Relaxed structures: Cs2PdHgBr6

In Cs2PdHgBr6, every Hg atom was replaced by Mg, Zn or Cd. Each began in the structure of Cs2PdHgBr6, and the atoms and the lattice relaxed within its symmetry.

Cs2PdHgBr6 (I4/mmm), relaxed in LAK (VASP):
{"group": "I4/mmm", "cell": {"a": 7.991, "c": 11.285}, "sites": [["Br", "4e", 0, 0, 0.223], ["Br", "8h", 0.2216, 0.2216, 0.5], ["Cs", "4d", 0, 0.5, 0.25], ["Hg", "2a", 0, 0, 0], ["Pd", "2b", 0, 0, 0.5]]}

Cs2PdMgBr6 (I4/mmm), unstable to distortion according to a learned potential, relaxed in PBEsol (GPAW):
{"group": "I4/mmm", "cell": {"a": 7.43, "c": 11.39}, "sites": [["Br", "4e", 0, 0, 0.2185], ["Br", "8h", 0.2338, 0.2338, 0.5], ["Cs", "4d", 0, 0.5, 0.25], ["Mg", "2a", 0, 0, 0], ["Pd", "2b", 0, 0, 0.5]]}

Cs2PdMgBr6 (I4/mmm), unstable to distortion according to a learned potential, relaxed in r2SCAN (VASP):
{"group": "I4/mmm", "cell": {"a": 7.507, "c": 11.646}, "sites": [["Br", "4e", 0, 0, 0.2131], ["Br", "8h", 0.233, 0.233, 0.5], ["Cs", "4d", 0, 0.5, 0.25], ["Mg", "2a", 0, 0, 0], ["Pd", "2b", 0, 0, 0.5]]}

Cs2PdZnBr6 (I4/mmm), unstable to distortion according to a learned potential, relaxed in PBEsol (GPAW):
{"group": "I4/mmm", "cell": {"a": 7.558, "c": 10.877}, "sites": [["Br", "4e", 0, 0, 0.2128], ["Br", "8h", 0.2299, 0.2299, 0.5], ["Cs", "4d", 0, 0.5, 0.25], ["Pd", "2b", 0, 0, 0.5], ["Zn", "2a", 0, 0, 0]]}

Cs2PdZnBr6 (I4/mmm), unstable to distortion according to a learned potential, relaxed in r2SCAN (VASP):
{"group": "I4/mmm", "cell": {"a": 7.693, "c": 11.116}, "sites": [["Br", "4e", 0, 0, 0.2069], ["Br", "8h", 0.2271, 0.2271, 0.5], ["Cs", "4d", 0, 0.5, 0.25], ["Pd", "2b", 0, 0, 0.5], ["Zn", "2a", 0, 0, 0]]}

Cs2PdCdBr6 (I4/mmm), relaxed in PBEsol (GPAW) (doubtful: two programs disagree under PBEsol):
{"group": "I4/mmm", "cell": {"a": 7.594, "c": 11.141}, "sites": [["Br", "4e", 0, 0, 0.2274], ["Br", "8h", 0.2295, 0.2295, 0.5], ["Cd", "2a", 0, 0, 0], ["Cs", "4d", 0, 0.5, 0.25], ["Pd", "2b", 0, 0, 0.5]]}

Cs2PdCdBr6 (I4/mmm), relaxed in r2SCAN (VASP) (doubtful: two programs disagree under PBEsol):
{"group": "I4/mmm", "cell": {"a": 7.68, "c": 11.49}, "sites": [["Br", "4e", 0, 0, 0.2215], ["Br", "8h", 0.2279, 0.2279, 0.5], ["Cd", "2a", 0, 0, 0], ["Cs", "4d", 0, 0.5, 0.25], ["Pd", "2b", 0, 0, 0.5]]}

Cs2PdCdBr6 (I4/mmm), relaxed in LAK (VASP):
{"group": "I4/mmm", "cell": {"a": 7.75, "c": 11.633}, "sites": [["Br", "4e", 0, 0, 0.2215], ["Br", "8h", 0.2291, 0.2291, 0.5], ["Cd", "2a", 0, 0, 0], ["Cs", "4d", 0, 0.5, 0.25], ["Pd", "2b", 0, 0, 0.5]]}
